Relaxed structures: amorphous Ge45Se39Te16

A learned potential made each cell by melting and quenching, and DFT then relaxed it at 0 K.

A cell of the glass, with its volume free (Ge45Se39Te16), relaxed in r2SCAN+rVV10:
100
Lattice="14.1044 0 0 0 14.1044 0 0 0 14.1044" pbc="T T T"
Se 0.242 11.724 0.158
Ge 5.523 3.743 0.343
Se 3.898 0.665 0.366
Ge 9.702 5.071 0.619
Te 8.814 0.187 0.722
Se 0.214 1.08 0.658
Ge 11.09 13.05 1.182
Ge 5.385 12.022 1.261
Se 7.808 3.786 1.646
Ge 2.111 13.999 1.722
Se 11.462 3.29 1.863
Te 10.432 10.592 1.874
Se 2.24 9.619 2.019
Se 6.197 9.795 2.089
Ge 3.175 11.785 2.318
Ge 7.174 13.146 2.657
Te 5.095 6.196 2.805
Ge 14.024 10.23 2.838
Ge 3.121 3.011 2.922
Se 1.007 4.561 2.88
Ge 13.617 1.948 2.952
Se 13.355 7.744 2.98
Se 5.842 1.129 3.063
Ge 9.86 1.695 3.079
Te 9.556 6.796 3.109
Ge 7.441 5.303 3.531
Te 11.937 13.937 3.583
Ge 11.508 4.945 3.845
Se 1.955 0.956 3.873
Ge 5.29 9.946 4.258
Ge 3.775 7.863 4.435
Ge 2.235 5.698 4.517
Te 3.935 12.073 4.841
Ge 6.835 1.442 5.159
Se 3.716 3.874 5.312
Ge 13.485 8.087 5.27
Se 0.948 9.956 5.33
Se 10.21 3.423 5.367
Ge 7.834 3.7 5.422
Se 11.359 11.03 5.508
Te 8.714 13.764 5.643
Se 7.129 9.583 5.782
Te 13.665 2.729 6.42
Ge 11.619 8.906 6.645
Ge 13.465 11.26 6.67
Ge 2.677 2.088 6.79
Te 0.727 6.269 6.797
Se 4.337 7.189 6.801
Se 5.223 0.974 6.907
Te 9.826 7.169 7.037
Se 0.76 13.132 6.954
Ge 5.861 8.875 7.659
Ge 7.104 12.673 7.717
Ge 9.661 1.275 7.787
Te 7.257 4.381 7.775
Ge 13.35 0.622 7.904
Ge 2.286 8.35 7.883
Se 12.977 9.77 8.447
Se 11.374 13.62 8.45
Se 3.064 3.704 8.703
Ge 14.072 4.285 8.669
Te 4.532 10.93 8.74
Ge 6.097 2.17 8.94
Te 8.932 11.013 9.045
Te 11.313 4.381 9.056
Se 7.893 0.348 9.331
Se 6.852 7.609 9.363
Ge 9.262 8.292 9.474
Se 2.87 7.346 10.068
Te 0.098 1.142 10.434
Se 13.204 7.26 10.445
Se 3.965 0.344 10.511
Ge 2.648 2.264 10.539
Se 1.323 11.099 10.571
Ge 3.224 9.593 10.703
Ge 6.837 10.468 10.805
Ge 12.112 2.802 10.991
Se 8.355 5.248 11.107
Ge 5.873 4.5 11.176
Ge 11.392 5.978 11.527
Ge 1.101 5.145 11.578
Se 10.291 1.491 11.717
Te 11.459 11.023 11.683
Se 6.803 12.59 11.973
Ge 13.947 10.441 12.347
Ge 2.753 13.457 12.523
Se 6.642 2.422 12.568
Se 2.721 3.443 12.561
Ge 13.843 8.017 12.601
Ge 8.969 3.317 12.75
Se 12.948 4.199 12.739
Se 4.344 9.529 12.744
Se 8.28 8.919 12.817
Ge 4.742 11.928 13.001
Se 5.574 6.031 13.244
Ge 8.007 6.498 13.275
Ge 12.817 13.521 13.427
Se 1.4 6.665 13.526
Ge 10.495 9.529 13.613
Se 11.903 7.601 13.997

A cell of the glass, with its volume free (Ge45Se39Te16), relaxed in r2SCAN+rVV10:
100
Lattice="14.3247 0 0 0 14.3247 0 0 0 14.3247" pbc="T T T"
Se 5.555 6.004 0.117
Ge 12.861 4.764 0.167
Ge 0.831 5.56 0.55
Se 8.604 0.924 0.567
Se 5.21 2.22 0.725
Te 12.65 13.165 0.921
Se 8.6 7.919 0.965
Ge 12.642 8.284 0.98
Se 2.476 0.208 1.111
Se 1.671 10.766 1.515
Ge 14.071 2.137 1.796
Ge 7.247 2.322 1.908
Se 1.681 3.713 1.919
Se 8.432 4.438 2.029
Se 0.346 7.369 2.007
Se 12.228 3.623 2.158
Te 5.063 9.385 2.342
Ge 2.126 12.828 2.636
Ge 10.849 9.189 2.71
Ge 7.091 7.85 2.943
Se 11.329 6.818 3.463
Se 8.964 12.676 3.507
Te 4.407 12.764 3.905
Ge 14.234 1.1 4.032
Se 3.541 5.498 4.032
Ge 7.156 5.479 3.965
Se 6.58 1.593 4.08
Se 10.24 1.894 4.183
Ge 1.19 4.703 4.191
Se 0.565 13.151 4.38
Te 12.517 10.478 4.612
Ge 8.497 0.379 4.717
Ge 9.311 6.58 4.836
Te 8.46 9.062 4.883
Ge 12.002 0.488 4.953
Ge 13.506 6.563 4.974
Ge 10.864 12.526 4.984
Te 1.465 2.441 5.574
Te 2.46 9.412 5.906
Ge 3.735 11.708 6.163
Se 12.517 4.714 6.27
Ge 3.984 5.449 6.319
Ge 12.669 8.649 6.667
Se 6.005 11.079 6.718
Ge 10.436 5.664 6.836
Se 5.832 6.804 6.874
Se 9.884 12.157 7.169
Ge 8.641 14.196 7.156
Te 12.544 0.928 7.436
Te 8.802 3.654 7.355
Te 1.788 6.236 7.528
Se 4.412 3.475 7.553
Ge 0.471 9.697 7.686
Se 0.239 12.076 8.14
Ge 10.181 1.507 8.165
Ge 8.523 9.436 8.226
Ge 2.581 12.628 8.2
Se 6.652 0.122 8.476
Se 2.678 0.604 8.524
Ge 3.448 8.293 8.478
Ge 6.232 5.156 8.777
Ge 6.097 12.156 8.841
Te 11.224 9.232 9.014
Ge 10.416 6.712 9.081
Se 14.177 2.93 9.365
Ge 2.677 4.476 9.459
Se 1.403 9.075 9.796
Te 8.022 7.319 9.927
Se 7.847 11.111 10.113
Te 3.94 11.393 10.068
Ge 0.875 0.861 10.212
Ge 9.119 3.899 10.3
Se 4.489 6.165 10.411
Se 10.136 1.628 10.494
Se 11.365 5.147 10.487
Se 11.698 12.682 10.642
Ge 13.481 11.02 10.693
Te 0.488 6.206 11.212
Ge 8.774 13.121 11.53
Ge 0.097 3.683 11.585
Se 7.084 3.146 11.884
Ge 13.282 14.144 11.865
Te 2.22 2.242 12.204
Se 0.846 12.409 12.213
Se 6.177 13.59 12.338
Ge 4.53 4.584 12.468
Se 6.143 9.734 12.753
Se 12.522 3.052 12.878
Ge 2.425 6.096 13.015
Ge 8.623 9.119 12.962
Se 2.751 8.468 13.347
Se 13.414 9.507 13.326
Ge 6.762 1.368 13.382
Te 9.281 11.628 13.833
Se 11.551 6.618 13.898
Ge 8.097 5.709 14.1
Ge 0.294 0.596 14.227
Ge 4.905 8.329 14.3
Ge 14.302 11.469 14.296
Ge 6.564 11.884 14.295

A cell of the glass, with its volume free (Ge45Se39Te16), relaxed in r2SCAN+rVV10:
100
Lattice="14.1255 0 0 0 14.1255 0 0 0 14.1255" pbc="T T T"
Ge 10.839 1.556 0.017
Ge 3.435 5.86 0.505
Ge 8.628 3.019 0.557
Ge 9.306 9.551 0.635
Te 1.349 4.224 0.709
Se 13.195 1.635 0.909
Te 10.177 13.173 0.915
Se 5.757 12.505 1.15
Se 2.516 0.796 1.297
Ge 7.313 6.322 1.371
Se 2.705 7.859 1.551
Ge 3.805 11.18 1.568
Se 9.315 5.034 1.934
Se 13.984 12.224 1.94
Se 7.012 1.607 1.956
Te 5.265 4.819 2.05
Te 12.852 6.463 1.959
Ge 13.689 9.073 1.956
Ge 2.102 12.792 2.264
Se 11.198 9.957 2.401
Te 7.763 8.542 2.623
Ge 8.729 0.205 2.805
Ge 12.977 0.067 3.074
Ge 5.844 12.413 3.548
Se 4.679 10.329 3.697
Se 10.153 1.669 3.985
Ge 10.773 8.37 4.149
Ge 9.699 6.072 4.163
Se 8.12 12.484 4.224
Ge 2.346 13.196 4.67
Se 0.68 0.825 4.832
Te 4.706 0.182 4.867
Se 0.902 4.486 4.931
Se 11.425 4.574 4.956
Te 13.296 8.335 5.125
Se 3.271 7.418 5.17
Se 7.664 5.836 5.293
Se 4.387 3.44 5.396
Te 11.934 12.439 5.37
Ge 13.273 5.833 5.8
Ge 2.915 5.223 5.963
Ge 10.115 0.567 6.245
Ge 9.86 9.39 6.241
Se 1.899 11.527 6.296
Se 7.766 2.158 6.504
Se 7.566 10.058 6.457
Ge 4.337 11.159 6.618
Se 12.146 1.98 6.902
Ge 13.624 13.975 6.947
Ge 8.867 4.456 7.071
Ge 4.037 8.639 7.079
Se 9.824 7.461 7.745
Te 11.245 11.071 7.741
Ge 4.264 2.92 7.764
Se 13.352 5.866 8.168
Se 5.65 7.188 8.22
Ge 13.359 8.329 8.227
Ge 7.658 8.497 8.239
Se 3.145 4.997 8.297
Te 2.665 0.885 8.501
Ge 6.617 2.563 8.551
Se 2.002 8.456 8.562
Se 7.752 12.9 8.638
Ge 11.158 3.427 8.73
Ge 10.103 13.534 8.907
Se 7.484 4.615 9.258
Se 4.565 11.241 9.276
Ge 6.7 0.446 9.92
Ge 4.363 13.646 9.945
Se 9.806 1.832 10.134
Ge 2.523 10.169 10.16
Se 0.831 11.787 10.478
Ge 12.916 3.188 10.551
Te 8.452 9.482 10.573
Te 1.106 4.268 10.716
Se 12.506 8.426 10.728
Ge 10.224 7.259 10.945
Se 13.366 0.854 11.075
Te 10.748 12.142 11.385
Ge 6.222 7.958 11.527
Ge 11.112 0.601 11.819
Te 3.846 6.239 12.049
Ge 2.459 8.547 12.047
Se 4.299 2.894 12.309
Se 3.846 13.146 12.252
Te 7.435 0.439 12.42
Ge 0.014 7.96 12.49
Ge 1.966 2.759 12.634
Se 7.711 4.068 12.612
Te 11.673 4.389 12.583
Ge 1.52 12.24 12.856
Ge 8.506 11.971 13.025
Ge 7.642 6.415 13.064
Ge 0.826 0.623 13.443
Se 9.926 7.388 13.487
Se 5.962 9.51 13.451
Ge 13.586 5.804 13.729
Se 13.469 9.834 13.739
Ge 4.912 0.87 13.849
Ge 3.658 9.365 14.033

A cell of the glass, with its volume free (Ge45Se39Te16), relaxed in r2SCAN+rVV10:
100
Lattice="14.0728 0 0 0 14.0728 0 0 0 14.0728" pbc="T T T"
Se 3.945 3.059 0.048
Ge 12.993 12.431 0.024
Se 6.455 10.825 0.395
Ge 2.676 12.143 0.6
Se 0.384 2.008 0.676
Te 10.575 11.116 0.746
Se 10.388 1.095 0.798
Ge 5.834 1.738 0.844
Ge 4.258 8.791 1.042
Te 12.284 7.886 1.28
Se 2.094 7.154 1.414
Ge 7.623 3.274 1.631
Ge 6.304 6.42 1.577
Se 0.517 11.116 1.566
Te 8.433 8.081 1.706
Ge 9.362 13.116 2.155
Se 2.512 0.256 2.256
Ge 13.922 3.851 2.287
Ge 10.06 3.046 2.356
Ge 5.609 11.738 2.431
Ge 4.867 0.086 2.48
Ge 3.626 5.531 2.622
Ge 12.127 10.169 2.823
Ge 0.031 6.776 2.913
Se 3.729 10.358 2.937
Ge 13.044 13.833 2.85
Se 6.755 4.691 3.366
Se 2.034 3.735 3.634
Se 12.917 2.064 4.001
Ge 9.305 7.523 4.041
Se 11.005 12.929 3.997
Se 7.246 11.688 4.146
Te 11.089 5.659 4.371
Te 8.834 1.739 4.463
Ge 2.266 0.898 4.713
Se 4.98 0.764 4.782
Te 3.841 7.142 4.949
Te 0.268 8.773 4.862
Te 0.467 12.68 4.959
Te 10.426 9.617 5.058
Se 7.188 7.498 5.204
Ge 11.207 1.219 5.539
Ge 0.942 4.172 5.98
Ge 1.49 6.72 6.041
Ge 6.07 12.837 6.043
Ge 8.957 3.994 6.09
Ge 12.084 7.678 6.132
Ge 5.183 5.186 6.257
Te 4.105 11.002 6.525
Ge 12.976 13.886 6.65
Se 3.188 3.854 7.196
Se 10.882 2.891 7.281
Ge 7.687 7.832 7.46
Se 0.047 1.555 7.738
Se 7.014 3.051 7.7
Se 8.621 13.756 7.814
Se 9.72 6.707 7.93
Se 7.667 10.14 8.013
Se 12.139 12.149 8.041
Se 12.986 5.257 8.191
Se 2.017 7.623 8.271
Se 3.496 0.428 8.467
Se 5.811 6.655 8.503
Ge 3.725 12.147 8.793
Se 12.696 8.998 9.019
Ge 10.511 13.408 9.198
Ge 7.529 1.264 9.309
Ge 14.056 7.049 9.365
Se 1.652 11.116 9.417
Ge 3.003 4.912 9.544
Ge 1.233 0.407 9.649
Ge 7.343 4.74 9.588
Ge 10.574 8.178 9.673
Ge 11.236 1.679 9.963
Ge 12.97 3.563 9.954
Ge 8.899 9.947 10.048
Se 5.201 3.566 10.482
Ge 5.385 8.61 10.503
Te 5.769 11.943 10.499
Ge 5.416 0.646 10.725
Se 9.119 2.379 10.822
Te 1.354 2.953 10.81
Se 9.755 11.978 11.023
Ge 12.383 5.241 11.705
Se 0.348 6.609 11.676
Se 7.57 8.773 11.671
Te 10.319 6.775 11.799
Ge 1.409 11.415 11.751
Se 12.442 0.672 11.859
Se 13.267 10.629 12.229
Te 4.095 6.903 12.323
Ge 5.131 4.551 12.68
Se 1.693 13.52 12.705
Se 3.095 10.065 12.881
Te 7.053 0.319 13.082
Ge 5.006 12.438 13.158
Te 7.56 4.897 13.569
Ge 12.333 2.067 13.774
Se 11.702 4.383 13.838
Ge 0.41 9.081 14.051

A cell of the glass, with its volume free (Ge45Se39Te16), relaxed in r2SCAN+rVV10:
100
Lattice="14.1864 0 0 0 14.1864 0 0 0 14.1864" pbc="T T T"
Ge 4.859 12.184 0.098
Ge 8.791 1.887 0.272
Ge 2.605 5.38 0.308
Ge 3.886 8.987 0.737
Te 7.938 11.929 0.721
Se 1.534 9.168 0.947
Ge 10.674 12.481 0.9
Ge 5.734 3.426 1.018
Te 4.753 6.549 1.331
Ge 9.835 8.851 1.285
Se 5.575 0.834 1.444
Te 14.172 1.407 1.363
Se 0.548 5.471 1.612
Se 11.582 7.222 1.566
Ge 12.931 9.32 1.899
Ge 1.875 13.835 1.896
Ge 12.123 0.127 2.514
Te 7.696 7.92 2.512
Se 4.536 10.642 2.454
Te 8.034 3.712 2.633
Ge 6.967 10.433 2.596
Ge 7.915 0.939 2.65
Se 10.83 10.608 2.678
Ge 1.694 7.511 2.851
Ge 3.721 1.021 2.984
Te 3.527 3.58 3.262
Se 1.193 12.073 3.38
Ge 0.848 3.842 3.611
Se 10.761 1.481 4.187
Ge 9.925 5.996 4.303
Ge 13.662 13.468 4.256
Se 12.312 5.03 4.378
Te 13.984 8.714 4.448
Ge 3.568 7.309 4.892
Te 7.551 11.268 4.985
Ge 4.611 0.568 5.249
Se 7.012 0.752 5.15
Ge 6.992 3.425 5.248
Se 0.454 1.17 5.4
Se 1.602 5.47 5.539
Se 10.574 8.037 5.567
Se 12.25 12.194 5.804
Ge 10.044 13.747 5.82
Ge 13.595 6.492 5.919
Ge 11.701 3.032 6.019
Ge 8.556 9.117 6.113
Se 3.911 12.686 6.097
Te 5.511 5.894 6.244
Se 3.29 9.398 6.207
Te 9.27 4.298 6.515
Se 3.789 2.103 6.918
Ge 6.765 7.854 7.279
Ge 0.628 0.485 7.682
Ge 6.065 2.573 7.75
Ge 4.912 9.36 7.929
Se 9.413 10.436 7.939
Ge 12.641 13.342 7.931
Se 10.73 0.534 8.061
Ge 3.008 13.708 8.082
Ge 12.691 5.793 8.411
Se 6.962 0.345 8.497
Se 14.147 2.647 8.493
Se 1.877 11.581 8.626
Ge 1.359 8.82 8.904
Se 0.949 6.174 9.025
Se 5.94 11.129 9.258
Se 12.592 11.396 9.353
Te 7.757 6.895 9.475
Ge 9.598 8.699 9.534
Ge 5.123 13.409 9.472
Se 3.711 8.311 9.771
Se 11.886 7.889 9.855
Te 5.446 3.785 10.147
Te 9.982 3.703 10.301
Ge 0.466 12.14 10.617
Ge 0.073 2.052 10.772
Ge 3.503 10.543 10.974
Se 2.218 1.084 11.116
Ge 7.154 1.504 11.09
Ge 1.496 5.067 11.079
Ge 3.185 3.258 11.34
Ge 10.824 12.07 11.252
Se 12.719 0.417 11.516
Te 0.846 9.634 11.524
Se 9.05 10.016 11.471
Se 5.326 14 11.766
Ge 10.868 1.87 11.946
Se 13.776 4.009 12.015
Ge 10.476 5.356 12.372
Ge 12.234 7.276 12.405
Se 9.288 0.192 12.577
Se 2.158 6.742 12.594
Ge 10.018 8.403 13.033
Se 5.015 9.822 13.019
Se 8.492 6.5 13.107
Se 7.213 3.197 13.168
Te 12.309 11.17 13.333
Se 3.113 3.147 13.769
Se 2.419 12.833 14.038
Te 11.1 3.362 14.158

A cell of the glass, with its volume free (Ge45Se39Te16), relaxed in r2SCAN+rVV10:
100
Lattice="14.2233 0 0 0 14.2233 0 0 0 14.2233" pbc="T T T"
Ge 8.773 0.052 0.115
Se 8.265 2.693 0.189
Se 12.132 3.422 0.436
Te 2.358 9.746 0.434
Te 2.306 13.671 0.419
Ge 12.959 11.906 0.629
Ge 11.008 8.183 0.696
Ge 0.246 2.882 0.83
Ge 7.476 7.74 1.028
Ge 3.729 6.86 1.207
Se 6.468 13.235 1.202
Ge 6.155 3.986 1.35
Ge 8.318 11.284 1.294
Ge 13.843 6.623 1.415
Se 12.559 13.988 1.74
Ge 10.039 4.748 1.818
Ge 0.54 0.688 1.915
Ge 0.598 8.73 2.207
Ge 0.908 4.703 2.319
Se 3.294 4.724 2.548
Se 11.768 6.642 2.691
Te 12.874 10.355 2.696
Se 7.495 5.217 3.13
Se 3.634 11.648 3.221
Ge 7.016 0.003 3.271
Se 9.386 0.233 3.252
Ge 7.521 9.94 3.356
Se 5.836 2.054 3.524
Te 5.491 8.265 3.499
Se 1.698 0.989 3.958
Te 9.633 8.795 4.346
Ge 10.014 3.38 4.46
Te 1.684 8.316 4.528
Se 0.257 4.545 4.65
Ge 2.55 13.097 4.73
Ge 7.427 3.363 4.855
Ge 4.317 10.112 5.056
Ge 2.753 5.47 5.357
Ge 6.294 13.278 5.417
Ge 8.302 6.825 5.5
Ge 13.737 6.845 5.474
Se 6.775 10.947 5.545
Ge 9.884 0.144 5.612
Se 0.673 12.216 5.839
Se 10.436 5.437 5.874
Se 11.296 1.97 6.006
Se 10.887 12.243 5.953
Se 3.493 3.117 6.261
Se 4.179 13.821 6.332
Ge 5.693 4.054 6.774
Se 5.17 6.407 6.839
Te 7.794 0.462 7.053
Ge 1.141 10.276 7.394
Te 1.178 6.297 7.703
Se 11.697 9.512 7.949
Te 3.868 10.319 7.993
Ge 10.194 11.381 8.075
Ge 1.85 3.571 8.184
Ge 9.541 4.712 8.159
Se 13.454 1.15 8.521
Te 8.177 7.182 8.455
Ge 1.508 14.165 8.481
Ge 3.717 7.102 8.779
Te 7.759 10.853 8.78
Se 0.302 12.013 9.146
Se 5.4 0.955 9.177
Ge 5.698 3.341 9.226
Te 11.78 5.841 9.374
Ge 10.439 8.056 9.362
Se 10.713 12.68 10.034
Te 3.576 4.485 10.128
Ge 13.026 2.012 10.614
Ge 3.838 10.756 10.645
Te 0.59 8.764 10.704
Se 7.372 3.991 10.845
Se 2.131 14.211 10.972
Se 10.791 2.591 11.138
Ge 1.46 11.272 11.122
Ge 4.463 0.202 11.212
Ge 8.76 11.372 11.236
Se 0.005 3.986 11.294
Ge 12.105 10.921 11.324
Se 10.257 9.141 11.503
Se 4.496 8.689 11.744
Se 5.301 12.273 11.836
Se 8.177 0.131 11.902
Ge 11.811 4.878 12.157
Ge 7.114 2.18 12.373
Se 13.578 0.605 12.506
Ge 2.303 8.08 12.475
Ge 1.309 2.346 12.79
Se 4.843 1.772 12.974
Te 2.206 5.724 13.414
Ge 11.316 1.354 13.474
Se 11.057 11.792 13.464
Se 13.023 7.368 13.556
Ge 0.899 11.758 13.591
Te 9.355 6.259 13.775
Se 7.199 9.812 13.916
Se 5.786 6.23 14.184
